Relaxed crystal structures

AlN (P63mc), relaxed in HSEsol:
{"group": "P6_3mc", "cell": {"a": 3.094, "c": 4.945}, "sites": [["Al", "2b", "1/3", "2/3", 0], ["N", "2b", "1/3", "2/3", 0.3824]]}

InGaAl2N4 (I-42m), relaxed in r2SCAN:
{"group": "I-42m", "cell": {"a": 4.564, "c": 9.06}, "sites": [["In", "2a", 0, 0, 0], ["Ga", "2b", 0, 0, 0.5], ["Al", "4d", 0, 0.5, 0.25], ["N", "8i", 0.2678, 0.2678, 0.1379]]}

LaAlN2 (P212121), relaxed in r2SCAN:
{"group": "P2_12_12_1", "cell": {"a": 5.5, "b": 5.551, "c": 7.308}, "sites": [["La", "4a", 0.0491, 0.2395, 0.1257], ["Al", "4a", -0.0013, 0.7276, 0.8766], ["N", "4a", 0.1657, 0.4522, 0.7769], ["N", "4a", 0.2248, 0.0882, 0.4581]]}

ScAl3N4 (I-42m), relaxed in r2SCAN:
{"group": "I-42m", "cell": {"a": 4.512, "c": 8.925}, "sites": [["Sc", "2a", 0, 0, 0], ["Al", "2b", 0, 0, 0.5], ["Al", "4d", 0, 0.5, 0.25], ["N", "8i", 0.267, 0.267, 0.132]]}

AlN (P6cc), relaxed in r2SCAN:
{"group": "P6cc", "cell": {"a": 8.475, "c": 4.963}, "sites": [["Al", "12d", 0.4519, 0.1216, 0], ["N", "12d", 0.4472, 0.1234, 0.3804]]}
